Relaxed structures from a DFT study of these cases:
- a layer of atomic N on the Ir(111) surface; 10.3 N atoms/nm²
- subsurface interstitial N under the Ir(111) surface
- inward diffusion of N at the Ir(111) surface
- outward diffusion of N at the Ir(111) surface
- the transition state for diffusion of N into the Ir(111) surface

They can include metastable forms, forms that only their symmetry keeps from distorting, and reference structures, such as a clean host or a free molecule. Many lattices were held, and may come from another functional. Learned potentials proposed many of the starting structures, and made any amorphous part.

A slab (54 Ir and 6 N atoms), relaxed in rev-vdW-DF2 with the first 18 atoms held:
60
Lattice="8.1915 0 0 -4.0958 7.0941 0 0 0 24.6" pbc="T T F"
Ir 1.365 0.788 5.5
Ir 4.096 0.788 5.5
Ir 6.826 0.788 5.5
Ir 0 3.153 5.5
Ir 2.731 3.153 5.5
Ir 5.461 3.153 5.5
Ir -1.365 5.518 5.5
Ir 1.365 5.518 5.5
Ir 4.096 5.518 5.5
Ir 0 0 7.73
Ir 2.731 0 7.73
Ir 5.461 0 7.73
Ir -1.365 2.365 7.73
Ir 1.365 2.365 7.73
Ir 4.096 2.365 7.73
Ir -2.73 4.729 7.73
Ir 0 4.729 7.73
Ir 2.73 4.729 7.73
Ir -0.001 1.576 9.935
Ir 2.732 1.576 9.935
Ir 5.461 1.578 9.935
Ir -1.364 3.941 9.935
Ir 1.366 3.943 9.935
Ir 4.095 3.941 9.935
Ir -2.73 6.308 9.935
Ir -0.001 6.305 9.935
Ir 2.732 6.305 9.935
Ir 1.366 0.797 12.166
Ir 4.103 0.785 12.166
Ir 6.82 0.785 12.166
Ir 0.008 3.15 12.166
Ir 2.724 3.15 12.166
Ir 5.462 3.162 12.166
Ir -1.372 5.514 12.166
Ir 1.366 5.526 12.166
Ir 4.103 5.514 12.166
Ir 0.001 0.002 14.348
Ir 2.732 0.002 14.349
Ir -1.364 2.367 14.349
Ir 4.097 2.367 14.348
Ir 0.001 4.731 14.348
Ir 2.732 4.731 14.349
Ir 5.462 0.001 14.439
Ir 1.366 2.366 14.439
Ir -2.73 4.731 14.439
Ir 0.018 1.586 16.68
Ir 2.715 1.586 16.68
Ir 5.462 1.557 16.679
Ir 1.367 3.922 16.68
Ir -1.381 3.951 16.68
Ir 4.114 3.951 16.68
Ir -2.729 6.287 16.68
Ir 0.018 6.315 16.68
Ir 2.715 6.315 16.68
N 0.001 0 17.897
N 2.732 0 17.897
N -1.364 2.365 17.897
N 4.097 2.365 17.897
N 0.001 4.729 17.897
N 2.732 4.729 17.897

A slab (54 Ir and 6 N atoms), relaxed in rev-vdW-DF2 with the first 18 atoms held:
60
Lattice="8.1915 0 0 -4.0958 7.0941 0 0 0 24.6" pbc="T T F"
Ir 1.365 0.788 5.5
Ir 4.096 0.788 5.5
Ir 6.826 0.788 5.5
Ir 0 3.153 5.5
Ir 2.731 3.153 5.5
Ir 5.461 3.153 5.5
Ir -1.365 5.518 5.5
Ir 1.365 5.518 5.5
Ir 4.096 5.518 5.5
Ir 0 0 7.73
Ir 2.731 0 7.73
Ir 5.461 0 7.73
Ir -1.365 2.365 7.73
Ir 1.365 2.365 7.73
Ir 4.096 2.365 7.73
Ir -2.73 4.729 7.73
Ir 0 4.729 7.73
Ir 2.73 4.729 7.73
Ir 0.001 1.575 9.936
Ir 2.73 1.576 9.927
Ir 5.459 1.577 9.939
Ir -1.367 3.942 9.939
Ir 1.367 3.94 9.936
Ir 4.096 3.941 9.927
Ir -2.731 6.305 9.927
Ir -0.002 6.306 9.939
Ir 2.732 6.305 9.936
Ir 6.825 0.789 12.144
Ir -0.002 3.153 12.144
Ir 1.364 5.518 12.144
Ir 1.371 0.784 12.176
Ir 4.098 0.786 12.186
Ir 2.736 3.148 12.176
Ir 5.463 3.151 12.186
Ir -1.363 5.516 12.186
Ir 4.102 5.513 12.176
Ir 2.729 0 14.378
Ir -1.341 2.35 14.377
Ir 1.366 2.362 14.352
Ir 4.095 2.364 14.378
Ir 0.024 4.715 14.377
Ir 2.731 4.727 14.352
Ir 5.46 4.729 14.378
Ir 1.389 7.079 14.377
Ir 4.096 7.091 14.352
Ir -0.022 1.589 16.642
Ir 1.343 3.953 16.642
Ir 2.708 6.318 16.642
Ir 5.453 1.58 16.694
Ir -1.373 3.944 16.694
Ir -0.008 6.309 16.694
Ir 2.74 1.57 16.766
Ir 4.105 3.935 16.766
Ir -2.721 6.3 16.766
N 8.164 0.015 17.884
N 1.338 2.38 17.884
N 2.703 4.745 17.884
N 4.103 0.783 17.955
N 5.469 3.147 17.955
N -1.358 5.512 17.955

A slab (54 Ir and 6 N atoms), relaxed in rev-vdW-DF2 with the first 18 atoms held:
60
Lattice="8.1915 0 0 -4.0958 7.0941 0 0 0 24.6" pbc="T T F"
Ir 1.365 0.788 5.5
Ir 4.096 0.788 5.5
Ir 6.826 0.788 5.5
Ir 0 3.153 5.5
Ir 2.731 3.153 5.5
Ir 5.461 3.153 5.5
Ir -1.365 5.518 5.5
Ir 1.365 5.518 5.5
Ir 4.096 5.518 5.5
Ir 0 0 7.73
Ir 2.731 0 7.73
Ir 5.461 0 7.73
Ir -1.365 2.365 7.73
Ir 1.365 2.365 7.73
Ir 4.096 2.365 7.73
Ir -2.73 4.729 7.73
Ir 0 4.729 7.73
Ir 2.73 4.729 7.73
Ir -0.001 1.574 9.94
Ir 2.732 1.576 9.94
Ir 5.459 1.579 9.937
Ir -1.364 3.94 9.937
Ir 1.367 3.943 9.94
Ir 4.097 3.941 9.929
Ir -2.73 6.305 9.929
Ir -0.003 6.306 9.937
Ir 2.732 6.305 9.928
Ir 0 3.152 12.139
Ir 1.37 0.791 12.17
Ir 4.097 0.787 12.172
Ir 6.817 0.787 12.173
Ir 2.73 3.147 12.17
Ir 5.454 3.151 12.181
Ir -1.367 5.524 12.181
Ir 1.362 5.526 12.173
Ir 4.093 5.519 12.163
Ir 8.188 0.004 14.345
Ir 2.725 4.73 14.345
Ir -1.365 2.371 14.357
Ir 1.344 2.376 14.391
Ir 4.093 2.378 14.39
Ir -0.006 4.726 14.357
Ir 5.456 4.732 14.365
Ir -1.378 7.089 14.39
Ir 1.375 7.088 14.415
Ir 0.037 1.58 16.646
Ir 1.38 3.907 16.646
Ir 2.752 1.564 16.656
Ir 5.432 1.555 16.732
Ir -1.351 3.933 16.685
Ir 4.091 3.919 16.68
Ir -2.714 6.321 16.68
Ir 0.004 6.342 16.732
Ir 2.733 6.305 16.712
N 0.026 0.027 17.899
N 6.831 2.296 17.905
N 2.72 4.693 17.899
N 5.446 4.738 17.897
N 0.062 4.759 17.904
N 4.016 0.834 17.974

A slab (54 Ir and 6 N atoms), relaxed in rev-vdW-DF2 with the first 18 atoms held:
60
Lattice="8.1915 0 0 -4.0958 7.0941 0 0 0 24.6" pbc="T T F"
Ir 1.365 0.788 5.5
Ir 4.096 0.788 5.5
Ir 6.826 0.788 5.5
Ir 0 3.153 5.5
Ir 2.731 3.153 5.5
Ir 5.461 3.153 5.5
Ir -1.365 5.518 5.5
Ir 1.365 5.518 5.5
Ir 4.096 5.518 5.5
Ir 0 0 7.73
Ir 2.731 0 7.73
Ir 5.461 0 7.73
Ir -1.365 2.365 7.73
Ir 1.365 2.365 7.73
Ir 4.096 2.365 7.73
Ir -2.73 4.729 7.73
Ir 0 4.729 7.73
Ir 2.73 4.729 7.73
Ir 0 1.576 9.938
Ir 2.731 1.576 9.93
Ir 5.459 1.577 9.94
Ir -1.367 3.942 9.94
Ir 1.367 3.944 9.934
Ir 4.093 3.943 9.931
Ir -2.73 6.306 9.93
Ir -0.002 6.307 9.932
Ir 2.729 6.304 9.934
Ir 6.822 0.785 12.139
Ir 0.001 3.158 12.139
Ir 1.366 0.788 12.181
Ir 4.097 0.786 12.177
Ir 2.732 3.146 12.169
Ir 5.459 3.154 12.178
Ir -1.363 5.518 12.177
Ir 1.358 5.522 12.183
Ir 4.103 5.52 12.169
Ir 2.727 4.731 14.336
Ir -0.003 0.012 14.366
Ir 2.725 0.003 14.371
Ir -1.347 2.353 14.351
Ir 1.353 2.361 14.367
Ir 4.093 2.364 14.385
Ir -2.732 4.732 14.385
Ir 0.009 4.714 14.394
Ir 1.383 7.093 14.394
Ir 4.099 3.939 16.598
Ir -0.037 1.598 16.71
Ir 2.746 1.566 16.749
Ir 5.413 1.569 16.667
Ir -1.383 3.987 16.667
Ir 1.362 3.952 16.66
Ir -2.714 6.298 16.748
Ir -0.001 6.307 16.744
Ir 2.719 6.303 16.661
N 2.818 4.679 17.84
N 1.396 2.395 17.908
N 6.705 2.435 17.913
N 4.085 7.053 17.908
N 4.106 0.815 17.989
N -1.384 5.495 17.989

A slab (54 Ir and 6 N atoms), relaxed in rev-vdW-DF2 with the first 18 atoms held:
60
Lattice="8.1915 0 0 -4.0958 7.0941 0 0 0 24.6" pbc="T T F"
Ir 1.365 0.788 5.5
Ir 4.096 0.788 5.5
Ir 6.826 0.788 5.5
Ir 0 3.153 5.5
Ir 2.731 3.153 5.5
Ir 5.461 3.153 5.5
Ir -1.365 5.518 5.5
Ir 1.365 5.518 5.5
Ir 4.096 5.518 5.5
Ir 0 0 7.73
Ir 2.731 0 7.73
Ir 5.461 0 7.73
Ir -1.365 2.365 7.73
Ir 1.365 2.365 7.73
Ir 4.096 2.365 7.73
Ir -2.73 4.729 7.73
Ir 0 4.729 7.73
Ir 2.73 4.729 7.73
Ir 0 1.577 9.938
Ir 2.728 1.579 9.935
Ir 5.459 1.578 9.94
Ir -1.362 3.941 9.938
Ir 1.363 3.942 9.927
Ir 4.092 3.941 9.935
Ir -2.73 6.306 9.931
Ir 0.001 6.302 9.938
Ir 2.73 6.305 9.938
Ir 6.82 0.791 12.139
Ir 1.366 0.784 12.176
Ir 4.095 0.789 12.168
Ir -0.006 3.155 12.184
Ir 2.732 3.151 12.172
Ir 5.459 3.152 12.168
Ir -1.367 5.518 12.171
Ir 1.359 5.521 12.184
Ir 4.099 5.518 12.175
Ir 2.725 0.001 14.379
Ir -1.349 2.351 14.389
Ir 1.361 2.353 14.355
Ir 4.088 2.369 14.375
Ir 0.012 4.722 14.386
Ir 2.737 4.738 14.354
Ir 5.456 4.732 14.378
Ir -4.095 7.093 14.356
Ir 1.384 7.085 14.388
Ir 2.769 1.567 16.634
Ir 5.426 1.595 16.553
Ir 4.123 3.912 16.634
Ir -0.051 1.605 16.681
Ir -1.394 3.94 16.659
Ir 1.345 3.953 16.658
Ir -0.014 6.331 16.66
Ir 2.68 6.335 16.681
Ir -2.708 6.293 16.753
N 1.453 2.318 17.821
N 2.814 4.676 17.822
N 8.181 0.006 17.877
N -1.283 5.47 17.904
N 5.609 1.594 19.842
N 6.071 2.382 20.478

A slab (54 Ir and 6 N atoms), relaxed in rev-vdW-DF2 with the first 18 atoms held:
60
Lattice="8.1915 0 0 -4.0958 7.0941 0 0 0 24.6" pbc="T T F"
Ir 1.365 0.788 5.5
Ir 4.096 0.788 5.5
Ir 6.826 0.788 5.5
Ir 0 3.153 5.5
Ir 2.731 3.153 5.5
Ir 5.461 3.153 5.5
Ir -1.365 5.518 5.5
Ir 1.365 5.518 5.5
Ir 4.096 5.518 5.5
Ir 0 0 7.73
Ir 2.731 0 7.73
Ir 5.461 0 7.73
Ir -1.365 2.365 7.73
Ir 1.365 2.365 7.73
Ir 4.096 2.365 7.73
Ir -2.73 4.729 7.73
Ir 0 4.729 7.73
Ir 2.73 4.729 7.73
Ir -0.002 1.574 9.945
Ir 2.731 1.577 9.937
Ir 5.458 1.575 9.904
Ir -1.369 3.942 9.945
Ir 1.361 3.942 9.937
Ir 4.093 3.941 9.938
Ir -2.733 6.303 9.939
Ir 0 6.307 9.937
Ir 2.727 6.304 9.94
Ir 4.106 0.791 12.147
Ir 6.816 0.789 12.133
Ir 1.368 0.783 12.184
Ir 2.729 3.146 12.182
Ir 5.462 3.138 12.15
Ir 0.001 3.156 12.157
Ir -1.365 5.52 12.173
Ir 1.357 5.516 12.201
Ir 4.103 5.517 12.171
Ir 2.843 0.07 14.406
Ir 8.075 0.06 14.381
Ir -1.343 2.363 14.389
Ir 1.362 2.369 14.383
Ir 4.095 2.37 14.364
Ir 5.464 4.609 14.385
Ir 0.013 4.715 14.415
Ir 2.719 4.724 14.37
Ir 1.366 7.083 14.407
N -2.735 6.314 15.332
Ir 5.392 1.623 16.646
Ir -1.434 3.911 16.682
Ir 1.318 3.939 16.671
Ir 4.067 3.931 16.681
Ir 2.664 6.338 16.742
Ir -0.119 1.607 16.763
Ir -0.034 6.286 16.821
Ir 2.697 1.548 16.876
Ir -2.762 6.281 17.287
N 1.289 2.403 17.938
N 2.744 4.678 17.866
N 4.183 0.848 17.978
N 8 0.081 18.079
N -1.284 5.3 18.088

A slab (54 Ir and 6 N atoms), relaxed in rev-vdW-DF2 with the first 18 atoms held:
60
Lattice="8.1915 0 0 -4.0958 7.0941 0 0 0 24.6" pbc="T T F"
Ir 1.365 0.788 5.5
Ir 4.096 0.788 5.5
Ir 6.826 0.788 5.5
Ir 0 3.153 5.5
Ir 2.731 3.153 5.5
Ir 5.461 3.153 5.5
Ir -1.365 5.518 5.5
Ir 1.365 5.518 5.5
Ir 4.096 5.518 5.5
Ir 0 0 7.73
Ir 2.731 0 7.73
Ir 5.461 0 7.73
Ir -1.365 2.365 7.73
Ir 1.365 2.365 7.73
Ir 4.096 2.365 7.73
Ir -2.73 4.729 7.73
Ir 0 4.729 7.73
Ir 2.73 4.729 7.73
Ir 0.004 1.574 9.943
Ir 2.733 1.573 9.939
Ir 5.457 1.575 9.942
Ir -1.366 3.945 9.943
Ir 1.373 3.946 9.92
Ir 4.085 3.947 9.935
Ir -2.727 6.304 9.938
Ir 0.001 6.305 9.94
Ir 2.73 6.296 9.92
Ir 6.824 0.76 12.124
Ir 0.023 3.168 12.124
Ir 1.363 0.789 12.211
Ir 4.093 0.787 12.192
Ir 2.728 3.148 12.179
Ir 5.434 3.168 12.151
Ir -1.366 5.52 12.192
Ir 1.364 5.517 12.183
Ir 4.098 5.521 12.179
Ir -1.333 2.345 14.17
Ir 2.721 0.004 14.41
Ir 8.189 0 14.408
Ir 1.364 2.366 14.407
Ir 4.088 2.362 14.399
Ir -2.733 4.736 14.399
Ir 0.027 4.727 14.405
Ir 2.724 4.732 14.376
Ir 1.38 7.07 14.406
N -1.29 2.32 16.093
Ir 4.151 3.908 16.625
Ir 5.305 1.462 16.703
Ir 1.357 3.925 16.726
Ir -1.346 4.132 16.702
Ir 2.74 6.318 16.728
Ir 2.762 1.585 16.831
Ir -2.724 6.273 16.832
Ir -0.021 6.317 16.854
Ir 0.144 1.491 17.037
N 2.85 4.658 17.834
N 4.1 0.802 18.103
N 1.506 2.43 18.103
N -1.376 5.504 18.102
N 4.109 6.937 18.105

A slab (54 Ir and 6 N atoms), relaxed in rev-vdW-DF2 with the first 18 atoms held:
60
Lattice="8.1915 0 0 -4.0958 7.0941 0 0 0 24.6" pbc="T T F"
Ir 1.365 0.788 5.5
Ir 4.096 0.788 5.5
Ir 6.826 0.788 5.5
Ir 0 3.153 5.5
Ir 2.731 3.153 5.5
Ir 5.461 3.153 5.5
Ir -1.365 5.518 5.5
Ir 1.365 5.518 5.5
Ir 4.096 5.518 5.5
Ir 0 0 7.73
Ir 2.731 0 7.73
Ir 5.461 0 7.73
Ir -1.365 2.365 7.73
Ir 1.365 2.365 7.73
Ir 4.096 2.365 7.73
Ir -2.73 4.729 7.73
Ir 0 4.729 7.73
Ir 2.73 4.729 7.73
Ir 2.733 1.576 9.949
Ir -1.368 3.907 9.918
Ir 4.094 3.94 9.949
Ir -2.758 6.318 9.913
Ir 0.03 6.319 9.914
Ir 2.729 6.303 9.947
Ir 0.004 1.575 9.95
Ir 5.456 1.575 9.955
Ir 1.365 3.939 9.95
Ir -1.36 5.527 11.94
Ir 1.373 0.789 12.207
Ir 4.09 0.79 12.208
Ir 6.822 0.796 12.186
Ir 2.735 3.147 12.201
Ir 0.003 3.158 12.172
Ir 5.464 3.163 12.203
Ir 1.365 5.525 12.217
Ir 4.104 5.52 12.2
N -1.355 5.561 13.848
Ir 5.482 0 14.447
Ir 8.178 0.015 14.412
Ir -1.344 2.355 14.426
Ir 1.353 2.352 14.408
Ir 4.114 2.367 14.412
Ir 2.736 4.74 14.397
Ir 0.172 4.632 14.566
Ir 5.302 4.666 14.571
Ir 2.716 0.195 14.659
Ir 5.429 1.583 16.688
Ir 2.703 6.29 16.73
Ir -0.069 1.578 16.751
Ir -1.42 3.909 16.763
Ir 1.338 3.912 16.808
Ir 4.085 3.888 16.773
Ir -2.723 6.268 16.926
Ir -0.004 6.283 16.882
Ir 2.74 1.539 17.022
N 2.782 4.682 17.945
N 1.282 2.35 18.03
N 4.032 7.087 17.98
N 4.238 0.837 18.074
N -1.367 5.373 18.068

A slab (54 Ir and 6 N atoms), relaxed in rev-vdW-DF2 with the first 18 atoms held:
60
Lattice="8.1915 0 0 -4.0958 7.0941 0 0 0 24.6" pbc="T T F"
Ir 1.365 0.788 5.5
Ir 4.096 0.788 5.5
Ir 6.826 0.788 5.5
Ir 0 3.153 5.5
Ir 2.731 3.153 5.5
Ir 5.461 3.153 5.5
Ir -1.365 5.518 5.5
Ir 1.365 5.518 5.5
Ir 4.096 5.518 5.5
Ir 0 0 7.73
Ir 2.731 0 7.73
Ir 5.461 0 7.73
Ir -1.365 2.365 7.73
Ir 1.365 2.365 7.73
Ir 4.096 2.365 7.73
Ir -2.73 4.729 7.73
Ir 0 4.729 7.73
Ir 2.73 4.729 7.73
Ir -0.012 1.583 9.921
Ir 2.732 1.58 9.928
Ir 5.471 1.583 9.93
Ir -1.366 3.929 9.93
Ir 1.365 3.945 9.944
Ir 4.09 3.944 9.942
Ir -2.732 6.303 9.928
Ir 0.002 6.305 9.925
Ir 2.727 6.303 9.944
Ir 1.248 0.856 12.146
Ir 6.822 0.772 12.179
Ir 4.205 0.851 12.151
Ir 0.012 3.164 12.179
Ir 2.735 3.156 12.205
Ir 5.454 3.157 12.194
Ir -1.366 5.392 12.151
Ir 1.368 5.516 12.225
Ir 4.095 5.512 12.205
N 2.727 0.002 13.069
Ir -1.332 2.345 14.423
Ir 1.368 2.36 14.429
Ir 4.107 2.359 14.428
Ir -2.72 4.721 14.428
Ir 2.733 4.727 14.399
Ir -4.091 7.093 14.429
Ir 0.009 4.714 14.458
Ir 1.383 7.093 14.458
Ir 2.677 0.031 14.982
Ir -0.038 1.598 16.745
Ir 5.444 1.628 16.669
Ir -1.418 3.929 16.669
Ir 1.347 3.945 16.726
Ir 4.082 3.949 16.68
Ir 2.717 6.319 16.726
Ir 0.036 6.285 17.055
Ir 2.79 1.554 17.17
Ir -2.681 6.264 17.17
N 2.795 4.692 17.91
N 8.093 0.04 18.016
N 1.281 2.429 18.017
N 4.361 0.884 18.145
N -1.315 5.239 18.145

A slab (54 Ir and 6 N atoms), relaxed in rev-vdW-DF2 with the first 18 atoms held:
60
Lattice="8.1915 0 0 -4.0958 7.0941 0 0 0 24.6" pbc="T T F"
Ir 1.365 0.788 5.5
Ir 4.096 0.788 5.5
Ir 6.826 0.788 5.5
Ir 0 3.153 5.5
Ir 2.731 3.153 5.5
Ir 5.461 3.153 5.5
Ir -1.365 5.518 5.5
Ir 1.365 5.518 5.5
Ir 4.096 5.518 5.5
Ir 0 0 7.73
Ir 2.731 0 7.73
Ir 5.461 0 7.73
Ir -1.365 2.365 7.73
Ir 1.365 2.365 7.73
Ir 4.096 2.365 7.73
Ir -2.73 4.729 7.73
Ir 0 4.729 7.73
Ir 2.73 4.729 7.73
Ir -0.035 1.596 9.91
Ir 2.761 1.599 9.91
Ir 4.093 3.943 9.943
Ir -2.735 6.268 9.91
Ir 5.457 1.574 9.957
Ir -1.366 3.946 9.957
Ir 1.363 3.946 9.954
Ir -0.002 6.307 9.953
Ir 2.725 6.306 9.954
Ir 1.367 0.787 11.92
Ir 4.094 0.778 12.211
Ir 6.833 0.781 12.177
Ir 2.737 3.14 12.207
Ir 5.474 3.145 12.213
Ir 0.009 3.151 12.177
Ir -1.357 5.524 12.211
Ir 1.359 5.522 12.225
Ir 4.11 5.518 12.207
N 1.379 0.78 13.821
Ir 5.47 0.01 14.447
Ir -1.336 2.348 14.433
Ir 4.12 2.372 14.424
Ir -0.004 4.717 14.447
Ir 2.749 4.719 14.395
Ir 5.467 4.705 14.424
Ir 1.387 2.544 14.566
Ir -1.217 7.009 14.631
Ir 3.951 6.985 14.566
Ir 5.416 1.626 16.707
Ir -1.431 3.954 16.707
Ir 4.077 3.952 16.692
Ir -0.068 1.616 16.813
Ir 1.315 3.974 16.822
Ir 2.677 6.332 16.822
Ir 2.725 1.586 16.938
Ir -2.742 6.305 16.938
Ir -0.003 6.307 16.924
N 8.139 0.025 18.045
N 1.317 2.397 18.045
N 2.819 4.678 17.957
N 4.194 0.882 18.065
N -1.398 5.384 18.064

A slab (54 Ir and 6 N atoms), relaxed in rev-vdW-DF2 with the first 18 atoms held:
60
Lattice="8.1915 0 0 -4.0958 7.0941 0 0 0 24.6" pbc="T T F"
Ir 1.365 0.788 5.5
Ir 4.096 0.788 5.5
Ir 6.826 0.788 5.5
Ir 0 3.153 5.5
Ir 2.731 3.153 5.5
Ir 5.461 3.153 5.5
Ir -1.365 5.518 5.5
Ir 1.365 5.518 5.5
Ir 4.096 5.518 5.5
Ir 0 0 7.73
Ir 2.731 0 7.73
Ir 5.461 0 7.73
Ir -1.365 2.365 7.73
Ir 1.365 2.365 7.73
Ir 4.096 2.365 7.73
Ir -2.73 4.729 7.73
Ir 0 4.729 7.73
Ir 2.73 4.729 7.73
Ir 0.001 1.575 9.95
Ir 2.731 1.577 9.928
Ir 5.462 1.577 9.938
Ir 4.096 3.944 9.929
Ir -1.352 3.952 9.927
Ir 1.354 3.953 9.918
Ir -2.733 6.307 9.944
Ir 0.001 6.293 9.915
Ir 2.733 6.31 9.947
Ir 4.087 0.625 12.135
Ir 2.591 3.233 12.13
Ir 5.594 3.233 12.143
Ir 1.363 0.785 12.209
Ir 6.827 0.783 12.174
Ir -0.004 3.138 12.19
Ir -1.383 5.521 12.214
Ir 1.373 5.527 12.239
Ir 4.101 5.523 12.209
N 4.094 2.359 12.966
Ir 0.005 0.011 14.409
Ir -1.344 2.339 14.444
Ir 1.368 2.358 14.431
Ir 2.732 4.725 14.422
Ir 5.455 4.717 14.444
Ir -1.376 7.074 14.435
Ir 0.003 4.719 14.455
Ir 1.379 7.091 14.453
Ir 4.052 2.338 14.876
Ir -0.017 1.652 16.739
Ir -1.386 3.974 16.699
Ir 1.366 3.986 16.736
Ir 2.731 6.366 16.728
Ir 4.125 4.015 16.821
Ir 0.022 6.362 16.805
Ir 5.518 1.642 16.885
Ir -2.692 6.358 16.861
Ir 2.803 1.615 17.136
N -0.003 0.063 17.967
N 1.3 2.45 18.028
N 2.764 4.781 17.954
N -1.344 5.439 17.992
N 4.268 0.789 18.153

A slab (54 Ir and 6 N atoms), relaxed in rev-vdW-DF2 with the first 18 atoms held:
60
Lattice="8.1915 0 0 -4.0958 7.0941 0 0 0 24.6" pbc="T T F"
Ir 1.365 0.788 5.5
Ir 4.096 0.788 5.5
Ir 6.826 0.788 5.5
Ir 0 3.153 5.5
Ir 2.731 3.153 5.5
Ir 5.461 3.153 5.5
Ir -1.365 5.518 5.5
Ir 1.365 5.518 5.5
Ir 4.096 5.518 5.5
Ir 0 0 7.73
Ir 2.731 0 7.73
Ir 5.461 0 7.73
Ir -1.365 2.365 7.73
Ir 1.365 2.365 7.73
Ir 4.096 2.365 7.73
Ir -2.73 4.729 7.73
Ir 0 4.729 7.73
Ir 2.73 4.729 7.73
Ir 2.731 1.576 9.927
Ir 5.46 1.571 9.939
Ir -1.362 3.946 9.939
Ir 1.367 3.94 9.944
Ir 4.097 3.941 9.928
Ir -2.731 6.307 9.928
Ir 0.001 6.303 9.925
Ir 2.726 6.297 9.946
Ir 0.001 1.575 9.951
Ir 4.091 5.53 12.149
Ir 1.366 0.789 12.175
Ir 4.095 0.777 12.169
Ir 6.811 0.8 12.167
Ir -0.021 3.156 12.168
Ir 2.722 3.153 12.153
Ir 5.453 3.156 12.154
Ir -1.362 5.521 12.178
Ir 1.345 5.522 12.202
Ir 4.032 2.334 14.319
Ir 2.737 4.73 14.334
Ir -2.741 4.793 14.327
Ir 0.01 0.012 14.364
Ir 2.736 0.001 14.39
Ir -1.35 2.365 14.394
Ir 1.368 2.368 14.367
Ir 1.375 7.074 14.422
Ir 0.023 4.741 14.451
N 5.92 3.156 15.972
Ir 4.175 3.923 16.546
Ir 0.101 1.538 16.703
Ir 2.885 1.513 16.744
Ir 1.511 3.908 16.697
Ir 2.825 6.252 16.688
Ir 5.595 1.424 16.838
Ir -2.553 6.205 16.782
Ir 0.142 6.302 16.908
Ir -1.019 3.982 17.137
N 1.508 2.298 17.903
N 2.933 4.638 17.909
N -3.967 7.029 17.883
N 4.234 0.838 18.085
N -1.282 5.584 18.177

A slab (54 Ir and 6 N atoms), relaxed in rev-vdW-DF2 with the first 18 atoms held:
60
Lattice="8.1915 0 0 -4.0958 7.0941 0 0 0 24.6" pbc="T T F"
Ir 1.365 0.788 5.5
Ir 4.096 0.788 5.5
Ir 6.826 0.788 5.5
Ir 0 3.153 5.5
Ir 2.731 3.153 5.5
Ir 5.461 3.153 5.5
Ir -1.365 5.518 5.5
Ir 1.365 5.518 5.5
Ir 4.096 5.518 5.5
Ir 0 0 7.73
Ir 2.731 0 7.73
Ir 5.461 0 7.73
Ir -1.365 2.365 7.73
Ir 1.365 2.365 7.73
Ir 4.096 2.365 7.73
Ir -2.73 4.729 7.73
Ir 0 4.729 7.73
Ir 2.73 4.729 7.73
Ir 0.004 1.578 9.947
Ir 2.729 1.576 9.928
Ir 5.458 1.572 9.94
Ir -1.362 3.945 9.941
Ir 4.095 3.941 9.93
Ir 1.37 3.953 9.943
Ir -2.73 6.304 9.927
Ir -0.001 6.311 9.932
Ir 2.732 6.307 9.936
Ir 1.37 0.786 12.175
Ir 4.094 0.792 12.188
Ir 6.82 0.797 12.153
Ir 2.727 3.143 12.161
Ir -0.01 3.155 12.159
Ir 5.455 3.157 12.152
Ir -1.358 5.523 12.171
Ir 1.358 5.524 12.182
Ir 4.095 5.522 12.161
Ir 2.726 4.728 14.338
Ir -2.732 4.794 14.328
Ir -1.328 2.329 14.373
Ir 1.369 2.344 14.368
Ir 4.074 2.332 14.386
Ir 0.03 4.724 14.397
Ir 1.373 7.043 14.413
Ir -1.364 7.083 14.399
Ir 4.096 7.087 14.365
N 5.532 2.638 15.869
Ir 4.091 3.923 16.601
Ir 0.016 1.546 16.695
Ir -1.306 3.923 16.699
Ir 1.389 3.918 16.676
Ir 2.766 6.242 16.697
Ir 2.849 1.512 16.827
Ir -2.674 6.257 16.753
Ir 0.003 6.202 16.857
Ir 5.551 1.314 17.233
N 1.407 2.329 17.883
N 2.826 4.649 17.917
N -4.038 7.053 17.914
N -1.4 5.353 18.022
N 4.003 0.667 18.183

A slab (54 Ir and 6 N atoms), relaxed in rev-vdW-DF2 with the first 18 atoms held:
60
Lattice="8.1915 0 0 -4.0958 7.0941 0 0 0 24.6" pbc="T T F"
Ir 1.365 0.788 5.5
Ir 4.096 0.788 5.5
Ir 6.826 0.788 5.5
Ir 0 3.153 5.5
Ir 2.731 3.153 5.5
Ir 5.461 3.153 5.5
Ir -1.365 5.518 5.5
Ir 1.365 5.518 5.5
Ir 4.096 5.518 5.5
Ir 0 0 7.73
Ir 2.731 0 7.73
Ir 5.461 0 7.73
Ir -1.365 2.365 7.73
Ir 1.365 2.365 7.73
Ir 4.096 2.365 7.73
Ir -2.73 4.729 7.73
Ir 0 4.729 7.73
Ir 2.73 4.729 7.73
Ir -0.008 1.581 9.931
Ir 2.737 1.575 9.936
Ir 5.458 1.584 9.948
Ir -1.373 3.94 9.948
Ir 1.361 3.945 9.935
Ir 4.087 3.946 9.942
Ir -2.726 6.301 9.936
Ir 0.008 6.301 9.916
Ir 2.725 6.308 9.935
Ir 1.327 0.811 12.139
Ir 4.082 0.804 12.162
Ir 6.826 0.802 12.151
Ir -0.012 3.146 12.151
Ir 2.717 3.141 12.197
Ir 5.447 3.161 12.168
Ir -1.385 5.522 12.162
Ir 1.412 5.49 12.154
Ir 4.1 5.536 12.196
N -0.562 6.631 13.702
Ir 5.461 0.017 14.428
Ir 8.139 0.023 14.373
Ir 1.319 2.399 14.373
Ir 4.061 2.383 14.424
Ir 6.81 2.374 14.415
Ir -0.015 4.72 14.428
Ir 2.73 4.73 14.368
Ir 5.428 4.751 14.423
Ir 2.416 0.182 15.099
Ir 5.392 1.659 16.668
Ir -1.471 3.96 16.668
Ir 1.3 3.957 16.682
Ir 4.047 3.969 16.669
Ir 2.684 6.355 16.682
Ir -0.089 1.628 16.752
Ir -0.001 6.307 17.02
Ir 2.747 1.585 17.312
Ir -2.73 6.287 17.313
N 2.729 4.73 17.854
N 8.006 0.079 18.033
N 1.205 2.486 18.032
N 4.355 0.878 18.159
N -1.313 5.248 18.159
